Relaxed structures: Pnnm OsSb2(010) on R-3m NaHoS2(10-14)

5 cells of OsSb2(010) on 3 of NaHoS2(10-14), with [102] along [3-2-1-1]; the film is strained by +2.4% and −4.3% in the plane and +1.3% along its normal. The learned potential PET-MAD placed the film on the substrate, for up to three pairs of terminations. DFT then relaxed up to 6 Å on each side of the interface, with the rest of the substrate held and the rest of the film rigid, and the same atoms of each slab alone.

The interface (21 Ho, 21 Na, 35 Os, 42 S and 70 Sb atoms), relaxed in r2SCAN+rVV10:
189
Lattice="3.9324 7.9703 0 -7.8649 7.9703 0 0 0 56" pbc="T T F"
S -5.896 6.377 6.641
S -1.964 6.377 6.641
S 1.969 6.377 6.641
S -1.966 2.114 6.848
Na -3.929 4.295 6.768
Na 0.003 4.295 6.768
S -5.898 10.084 6.848
S -1.966 10.084 6.848
Na -3.929 12.265 6.768
Ho 0.001 0.184 6.933
Ho -3.931 8.154 6.933
Ho 0.002 8.154 6.933
S 0 0.345 9.578
Ho -1.966 2.267 9.579
Na -5.9 6.213 9.569
Na -1.968 6.213 9.569
Na 1.965 6.213 9.569
S -3.932 8.315 9.578
S 0 8.315 9.578
Ho -5.899 10.237 9.579
Ho -1.966 10.237 9.579
S -3.934 4.143 9.67
S -0.001 4.143 9.67
S -3.934 12.114 9.67
S -1.966 2.31 12.343
S -5.899 10.281 12.343
S -1.966 10.281 12.343
Na 0 0.209 12.418
Ho -3.932 4.194 12.418
Ho 0 4.194 12.418
Na -3.932 8.18 12.418
Na 0 8.18 12.418
Ho -3.932 12.165 12.418
S -5.899 6.079 12.494
S -1.966 6.079 12.494
S 1.966 6.079 12.494
S -3.932 4.25 15.142
S 0 4.25 15.142
S -3.933 12.221 15.142
Na -1.966 2.15 15.217
Ho -5.899 6.135 15.217
Ho -1.966 6.135 15.217
Ho 1.966 6.135 15.217
Na -5.899 10.12 15.217
Na -1.966 10.12 15.217
S 0 0.049 15.292
S -3.932 8.019 15.292
S 0 8.019 15.292
S -5.899 6.191 17.941
S -1.966 6.191 17.941
S 1.966 6.191 17.941
Ho 0 0.105 18.016
Na -3.932 4.09 18.016
Na 0 4.09 18.016
Ho -3.932 8.075 18.016
Ho 0 8.075 18.016
Na -3.932 12.06 18.016
S -5.899 9.959 18.091
S -1.966 9.959 18.091
S 1.966 9.959 18.091
S -0.003 0.156 20.733
S -3.942 8.122 20.735
S -0.007 8.12 20.739
Ho -1.964 2.023 20.849
Na -5.886 6.026 20.802
Na 1.958 6.039 20.82
Ho -5.918 9.993 20.806
Ho -1.966 9.983 20.818
S -3.939 11.889 20.797
S -0.021 3.933 20.878
Na -1.994 6.027 20.904
S 0.004 11.87 20.931
Ho -3.957 12.027 23.392
Ho 0.014 4.073 23.542
S -5.89 10.138 23.499
S -2.05 10.059 23.52
S -1.94 2.118 23.587
Na -3.951 7.905 23.642
Na 0.012 7.921 23.575
Ho -0.015 11.926 23.603
S -1.986 13.771 23.608
Na -3.942 15.912 23.623
S 1.99 5.866 23.677
S -2.012 5.779 23.95
Sb 0.6 4.313 26.799
Sb -5.645 5.976 26.832
Sb -0.153 7.571 26.758
Sb -6.456 9.088 26.817
Sb -0.907 10.798 26.782
Os -0.658 2.308 28.007
Os -1.425 5.568 27.975
Os -2.204 8.766 27.981
Os -3.012 11.922 27.995
Os -3.821 15.067 28.023
Sb -2.874 3.462 28.808
Sb -3.637 6.673 28.839
Sb 1.807 8.217 28.802
Sb -4.448 9.84 28.813
Sb -5.259 13 28.798
Sb 0.259 2.655 30.313
Sb -0.528 5.854 30.306
Sb -6.814 7.446 30.318
Sb -1.308 9.052 30.312
Sb -2.092 12.24 30.312
Os 1.63 4.715 31.251
Os -4.644 6.325 31.271
Os 0.847 7.906 31.26
Os -5.437 9.505 31.261
Os 0.067 11.105 31.258
Sb -1.711 2 32.234
Sb -2.497 5.188 32.234
Sb 3.008 6.782 32.234
Sb -3.284 8.376 32.234
Sb -4.07 11.564 32.234
Sb 0.646 4.384 33.681
Sb -5.646 5.978 33.681
Sb -0.141 7.572 33.681
Sb -6.433 9.166 33.681
Sb -0.927 10.76 33.681
Os -0.734 2.326 34.657
Os -1.52 5.514 34.657
Os -2.307 8.702 34.657
Os -3.094 11.89 34.657
Os -3.88 15.079 34.657
Sb -2.903 3.451 35.628
Sb -3.689 6.639 35.628
Sb 1.816 8.233 35.628
Sb -4.476 9.827 35.628
Sb -5.262 13.015 35.628
Sb 0.249 2.655 37.077
Sb -0.537 5.843 37.077
Sb -6.829 7.437 37.077
Sb -1.324 9.031 37.077
Sb -2.11 12.219 37.077
Os 1.627 4.721 38.053
Os -4.665 6.315 38.053
Os 0.84 7.909 38.053
Os -5.452 9.503 38.053
Os 0.054 11.097 38.053
Sb -1.711 2 39.027
Sb -2.497 5.188 39.027
Sb 3.008 6.782 39.027
Sb -3.284 8.376 39.027
Sb -4.07 11.564 39.027
Sb 0.646 4.384 40.474
Sb -5.646 5.978 40.474
Sb -0.141 7.572 40.474
Sb -6.433 9.166 40.474
Sb -0.927 10.76 40.474
Os -0.734 2.326 41.45
Os -1.52 5.514 41.45
Os -2.307 8.702 41.45
Os -3.094 11.89 41.45
Os -3.88 15.079 41.45
Sb -2.903 3.451 42.421
Sb -3.689 6.639 42.421
Sb 1.816 8.233 42.421
Sb -4.476 9.827 42.421
Sb -5.262 13.015 42.421
Sb 0.249 2.655 43.87
Sb -0.537 5.843 43.87
Sb -6.829 7.437 43.87
Sb -1.324 9.031 43.87
Sb -2.11 12.219 43.87
Os 1.615 4.718 44.849
Os -4.678 6.311 44.849
Os 0.828 7.906 44.849
Os -5.464 9.5 44.849
Os 0.041 11.094 44.849
Sb -1.723 1.997 45.785
Sb -2.51 5.185 45.785
Sb 2.996 6.779 45.785
Sb -3.296 8.373 45.785
Sb -4.083 11.561 45.785
Sb 0.659 4.411 47.347
Sb -5.633 6.005 47.347
Sb -0.128 7.599 47.347
Sb -6.42 9.193 47.347
Sb -0.914 10.787 47.347
Os -0.822 2.317 48.095
Os -1.609 5.505 48.095
Os -2.395 8.693 48.095
Os -3.182 11.881 48.095
Os -3.968 15.069 48.095
Sb -2.844 3.504 49.374
Sb -3.63 6.692 49.374
Sb 1.875 8.287 49.374
Sb -4.417 9.88 49.374
Sb -5.203 13.069 49.374

The strained slab of Pnnm OsSb2(010) alone (35 Os and 70 Sb atoms), relaxed in r2SCAN+rVV10:
105
Lattice="3.9324 7.9703 0 -7.8649 7.9703 0 0 0 35.84" pbc="T T F"
Sb 0.593 4.355 6.638
Sb -5.7 5.946 6.644
Sb -0.192 7.538 6.641
Sb -6.488 9.137 6.645
Sb -0.981 10.725 6.645
Os -0.691 2.349 7.869
Os -1.472 5.53 7.871
Os -2.259 8.711 7.872
Os -3.049 11.904 7.872
Os -3.837 15.097 7.871
Sb -2.933 3.447 8.671
Sb -3.716 6.628 8.671
Sb 1.786 8.23 8.67
Sb -4.502 9.815 8.671
Sb -5.293 13.007 8.67
Sb 0.225 2.663 10.181
Sb -0.561 5.85 10.183
Sb -6.852 7.445 10.181
Sb -1.346 9.037 10.183
Sb -2.132 12.225 10.182
Os 1.602 4.717 11.132
Os -4.69 6.311 11.132
Os 0.817 7.905 11.131
Os -5.477 9.5 11.132
Os 0.03 11.093 11.132
Sb -1.746 1.994 12.106
Sb -2.532 5.182 12.106
Sb 2.973 6.776 12.106
Sb -3.319 8.37 12.106
Sb -4.105 11.558 12.106
Sb 0.61 4.378 13.553
Sb -5.681 5.972 13.553
Sb -0.176 7.566 13.553
Sb -6.468 9.16 13.553
Sb -0.963 10.754 13.553
Os -0.769 2.32 14.529
Os -1.556 5.508 14.529
Os -2.342 8.696 14.529
Os -3.129 11.884 14.529
Os -3.915 15.073 14.529
Sb -2.938 3.445 15.5
Sb -3.724 6.633 15.5
Sb 1.781 8.227 15.5
Sb -4.511 9.821 15.5
Sb -5.297 13.009 15.5
Sb 0.214 2.649 16.949
Sb -0.573 5.837 16.949
Sb -6.864 7.431 16.949
Sb -1.359 9.025 16.949
Sb -2.146 12.213 16.949
Os 1.592 4.715 17.925
Os -4.7 6.309 17.925
Os 0.805 7.903 17.925
Os -5.487 9.497 17.925
Os 0.019 11.091 17.925
Sb -1.746 1.994 18.899
Sb -2.532 5.182 18.899
Sb 2.973 6.776 18.899
Sb -3.319 8.37 18.899
Sb -4.105 11.558 18.899
Sb 0.61 4.378 20.346
Sb -5.681 5.972 20.346
Sb -0.176 7.566 20.346
Sb -6.468 9.16 20.346
Sb -0.963 10.754 20.346
Os -0.769 2.32 21.322
Os -1.556 5.508 21.322
Os -2.342 8.696 21.322
Os -3.129 11.884 21.322
Os -3.915 15.073 21.322
Sb -2.938 3.445 22.293
Sb -3.724 6.633 22.293
Sb 1.781 8.227 22.293
Sb -4.511 9.821 22.293
Sb -5.297 13.009 22.293
Sb 0.214 2.649 23.742
Sb -0.573 5.837 23.742
Sb -6.864 7.431 23.742
Sb -1.359 9.025 23.742
Sb -2.146 12.213 23.742
Os 1.579 4.712 24.721
Os -4.713 6.306 24.721
Os 0.793 7.9 24.721
Os -5.499 9.494 24.721
Os 0.006 11.088 24.721
Sb -1.758 1.991 25.657
Sb -2.545 5.179 25.657
Sb 2.961 6.773 25.657
Sb -3.331 8.367 25.657
Sb -4.118 11.555 25.657
Sb 0.623 4.405 27.219
Sb -5.668 5.999 27.219
Sb -0.163 7.593 27.219
Sb -6.455 9.187 27.219
Sb -0.95 10.781 27.219
Os -0.857 2.311 27.968
Os -1.644 5.499 27.968
Os -2.43 8.687 27.968
Os -3.217 11.875 27.968
Os -4.003 15.063 27.968
Sb -2.879 3.498 29.246
Sb -3.665 6.686 29.246
Sb 1.84 8.281 29.246
Sb -4.452 9.875 29.246
Sb -5.238 13.063 29.246
